Relaxed structures from a DFT study of S on Si's site in SiGe (F-43m); an ordered alloy

They can include metastable forms, forms that only their symmetry keeps from distorting, and reference structures, such as a clean host or a free molecule. Many lattices were held, and may come from another functional. Learned potentials proposed many of the starting structures, and made any amorphous part.

A supercell with the defect (32 Ge, 1 S and 31 Si atoms, charge +2), relaxed in r2SCAN:
64
Lattice="-0.0001 0 -11.0936 11.0935 0 0.0001 0 -11.0935 0" pbc="T T T"
Ge 5.55 -11.081 -11.09
Ge 2.776 -8.338 -11.092
Ge 8.327 -8.327 -11.077
Ge 11.081 -5.55 -11.09
Ge 8.337 -2.776 -11.092
Ge 0.004 -0.005 -11.079
Ge 5.614 -5.615 -11.026
Ge 2.706 -2.706 -11.04
Si 1.384 -9.705 -9.704
Si 6.938 -9.71 -9.702
Si 4.127 -6.95 -9.691
Si 9.709 -6.938 -9.702
Si 1.378 -4.195 -9.696
Si 6.949 -4.128 -9.691
Si 4.195 -1.378 -9.696
Si 9.705 -1.384 -9.704
Ge 0 -8.324 -8.316
Ge 5.563 -8.327 -8.313
Ge 8.327 -5.563 -8.313
Ge 2.777 -5.548 -8.303
Ge 0.001 -2.764 -8.325
Ge 5.548 -2.776 -8.303
Ge 2.764 -0.001 -8.325
Ge 8.325 0 -8.316
Si 4.156 -9.709 -6.931
Si 9.705 -9.705 -6.935
Si 1.384 -6.936 -6.935
Si 6.938 -6.938 -6.931
Si 4.161 -4.161 -6.93
Si 9.709 -4.156 -6.931
Si 1.377 -1.377 -6.942
Si 6.936 -1.384 -6.935
Ge 11.089 -11.089 -5.551
Ge 5.551 -5.55 -5.559
Ge 2.767 -2.767 -5.573
Ge 2.764 -8.315 -5.545
Ge 8.324 -8.324 -5.546
Ge 0.005 -5.561 -5.542
Ge 8.316 -2.764 -5.546
Ge 5.561 -0.005 -5.542
Si 1.377 -9.698 -4.17
Si 6.936 -9.705 -4.163
Si 4.195 -6.945 -4.168
Si 9.705 -6.936 -4.163
Si 6.945 -4.195 -4.169
Si 1.371 -4.11 -4.176
Si 4.11 -1.37 -4.176
Si 9.698 -1.377 -4.17
Ge 2.767 -11.067 -2.78
Ge 0.001 -8.315 -2.783
Ge 5.548 -8.338 -2.77
Ge 2.707 -5.6 -2.84
Ge 8.338 -5.548 -2.77
Ge 11.067 -2.767 -2.78
Ge 5.601 -2.706 -2.841
Ge 8.316 -0.001 -2.783
Si 4.161 -9.71 -1.386
Si 9.709 -9.709 -1.391
Si 1.378 -6.945 -1.352
Si 6.95 -6.95 -1.42
S 4.184 -4.183 -1.363
Si 9.71 -4.161 -1.386
Si 1.37 -1.37 -1.436
Si 6.945 -1.378 -1.352

A supercell with the defect (32 Ge, 1 S and 31 Si atoms, charge +2), relaxed in HSE06:
64
Lattice="-0.0001 0 -11.0936 11.0935 0 0.0001 0 -11.0935 0" pbc="T T T"
Ge 5.551 -11.08 -11.09
Ge 2.776 -8.338 -11.091
Ge 8.326 -8.326 -11.078
Ge 11.08 -5.551 -11.089
Ge 8.338 -2.776 -11.091
Ge 0.004 -0.004 -11.079
Ge 5.61 -5.611 -11.03
Ge 2.707 -2.707 -11.039
Si 1.383 -9.705 -9.704
Si 6.938 -9.709 -9.702
Si 4.126 -6.948 -9.692
Si 9.708 -6.938 -9.702
Si 1.378 -4.196 -9.695
Si 6.948 -4.127 -9.693
Si 4.196 -1.378 -9.695
Si 9.705 -1.383 -9.704
Ge 0 -8.324 -8.316
Ge 5.563 -8.326 -8.314
Ge 8.326 -5.562 -8.314
Ge 2.777 -5.549 -8.302
Ge 0.002 -2.765 -8.324
Ge 5.549 -2.776 -8.302
Ge 2.765 -0.001 -8.324
Ge 8.325 0 -8.316
Si 4.156 -9.708 -6.932
Si 9.705 -9.705 -6.935
Si 1.383 -6.936 -6.935
Si 6.938 -6.938 -6.932
Si 4.161 -4.16 -6.931
Si 9.708 -4.156 -6.932
Si 1.377 -1.377 -6.941
Si 6.936 -1.383 -6.935
Ge 11.09 -11.09 -5.55
Ge 5.551 -5.551 -5.56
Ge 2.768 -2.768 -5.572
Ge 2.765 -8.316 -5.545
Ge 8.325 -8.324 -5.547
Ge 0.005 -5.56 -5.542
Ge 8.316 -2.765 -5.545
Ge 5.561 -0.004 -5.542
Si 1.377 -9.699 -4.17
Si 6.936 -9.705 -4.163
Si 4.196 -6.945 -4.169
Si 9.705 -6.936 -4.163
Si 6.945 -4.196 -4.169
Si 1.371 -4.11 -4.176
Si 4.111 -1.37 -4.176
Si 9.699 -1.377 -4.17
Ge 2.768 -11.068 -2.778
Ge 0.002 -8.316 -2.782
Ge 5.549 -8.338 -2.77
Ge 2.708 -5.601 -2.839
Ge 8.339 -5.549 -2.77
Ge 11.068 -2.768 -2.779
Ge 5.601 -2.707 -2.84
Ge 8.317 -0.001 -2.782
Si 4.161 -9.709 -1.386
Si 9.708 -9.708 -1.39
Si 1.378 -6.945 -1.35
Si 6.948 -6.948 -1.42
S 4.18 -4.179 -1.367
Si 9.709 -4.16 -1.386
Si 1.37 -1.37 -1.436
Si 6.945 -1.378 -1.351

A supercell with the defect (32 Ge, 1 S and 31 Si atoms, charge +2), relaxed in PBEsol:
64
Lattice="-0.0001 0 -11.0936 11.0935 0 0.0001 0 -11.0935 0" pbc="T T T"
Ge 5.551 -11.082 -11.089
Ge 2.777 -8.339 -11.092
Ge 8.327 -8.328 -11.076
Ge 11.081 -5.551 -11.089
Ge 0.006 -0.006 -11.078
Ge 5.613 -5.614 -11.027
Ge 2.708 -2.708 -11.045
Si 1.384 -9.705 -9.705
Si 6.938 -9.71 -9.702
Si 4.126 -6.95 -9.69
Si 9.709 -6.938 -9.702
Si 1.379 -4.195 -9.696
Si 6.95 -4.127 -9.691
Si 4.194 -1.379 -9.696
Si 9.704 -1.384 -9.705
Ge 0.001 -8.324 -8.316
Ge 5.565 -8.328 -8.313
Ge 8.328 -5.564 -8.312
Ge 2.777 -5.547 -8.302
Ge 0.002 -2.764 -8.327
Ge 5.548 -2.777 -8.302
Ge 2.764 -0.001 -8.326
Ge 8.325 0 -8.316
Si 4.155 -9.709 -6.93
Si 9.705 -9.705 -6.935
Si 1.384 -6.936 -6.936
Si 6.938 -6.938 -6.931
Si 4.161 -4.161 -6.929
Si 9.71 -4.155 -6.93
Si 1.376 -1.375 -6.944
Si 6.936 -1.384 -6.936
Ge 11.089 -11.089 -5.551
Ge 5.551 -5.551 -5.559
Ge 2.766 -2.766 -5.576
Ge 2.764 -8.313 -5.544
Ge 8.325 -8.324 -5.546
Ge 0.007 -5.562 -5.54
Ge 8.314 -2.764 -5.545
Ge 5.562 -0.006 -5.541
Si 1.376 -9.697 -4.171
Si 6.936 -9.705 -4.163
Si 4.195 -6.944 -4.167
Si 9.704 -6.936 -4.163
Si 6.944 -4.195 -4.167
Si 1.371 -4.107 -4.176
Si 4.107 -1.37 -4.176
Si 9.696 -1.375 -4.171
Ge 2.766 -11.064 -2.781
Ge 0.002 -8.313 -2.783
Ge 5.548 -8.339 -2.77
Ge 2.71 -5.594 -2.837
Ge 8.339 -5.547 -2.77
Ge 11.065 -2.766 -2.781
Ge 5.595 -2.708 -2.839
Ge 8.314 -0.001 -2.783
Si 4.161 -9.71 -1.385
Si 9.71 -9.709 -1.392
Si 6.95 -6.95 -1.421
Si 1.38 -6.944 -1.351
S 4.187 -4.186 -1.359
Si 9.711 -4.161 -1.385
Si 1.37 -1.37 -1.44
Si 6.944 -1.379 -1.352
Ge 8.338 -2.777 0.001

A supercell with the defect (32 Ge, 1 S and 31 Si atoms, charge +2), relaxed in RPBE:
64
Lattice="-0.0001 0 -11.0936 11.0935 0 0.0001 0 -11.0935 0" pbc="T T T"
Ge 5.55 -11.081 -11.09
Ge 8.327 -8.327 -11.077
Ge 11.081 -5.551 -11.089
Ge 0.005 -0.005 -11.079
Ge 5.616 -5.617 -11.024
Ge 2.704 -2.705 -11.04
Si 1.384 -9.705 -9.705
Si 6.938 -9.71 -9.702
Si 4.126 -6.951 -9.69
Si 9.709 -6.938 -9.702
Si 1.379 -4.195 -9.695
Si 6.95 -4.127 -9.69
Si 4.195 -1.379 -9.696
Si 9.704 -1.384 -9.705
Ge 0 -8.324 -8.316
Ge 5.563 -8.327 -8.313
Ge 8.328 -5.563 -8.313
Ge 2.777 -5.547 -8.302
Ge 0.001 -2.764 -8.326
Ge 5.548 -2.777 -8.302
Ge 2.764 -0.001 -8.325
Ge 8.324 0 -8.316
Si 4.155 -9.709 -6.931
Si 9.705 -9.705 -6.935
Si 1.384 -6.935 -6.936
Si 6.938 -6.938 -6.931
Si 4.161 -4.161 -6.93
Si 9.71 -4.155 -6.931
Si 1.377 -1.377 -6.943
Si 6.936 -1.384 -6.936
Ge 11.089 -11.089 -5.551
Ge 5.551 -5.551 -5.559
Ge 2.767 -2.767 -5.574
Ge 2.764 -8.315 -5.545
Ge 8.324 -8.324 -5.546
Ge 0.005 -5.561 -5.541
Ge 8.315 -2.764 -5.545
Ge 5.561 -0.005 -5.542
Si 1.377 -9.698 -4.17
Si 6.936 -9.705 -4.163
Si 4.195 -6.945 -4.168
Si 9.705 -6.935 -4.163
Si 6.945 -4.195 -4.168
Si 1.37 -4.109 -4.177
Si 4.109 -1.37 -4.177
Si 9.698 -1.377 -4.17
Ge 2.767 -11.065 -2.78
Ge 0.002 -8.315 -2.782
Ge 5.548 -8.338 -2.77
Ge 2.706 -5.6 -2.841
Ge 8.338 -5.547 -2.77
Ge 11.066 -2.767 -2.78
Ge 5.6 -2.705 -2.843
Ge 8.315 -0.001 -2.782
Si 4.161 -9.71 -1.385
Si 9.71 -9.709 -1.391
Si 6.951 -6.951 -1.42
Si 1.379 -6.945 -1.351
S 4.185 -4.184 -1.362
Si 9.711 -4.161 -1.385
Si 1.37 -1.37 -1.438
Si 6.945 -1.379 -1.352
Ge 2.777 -8.338 0.001
Ge 8.338 -2.777 0.001
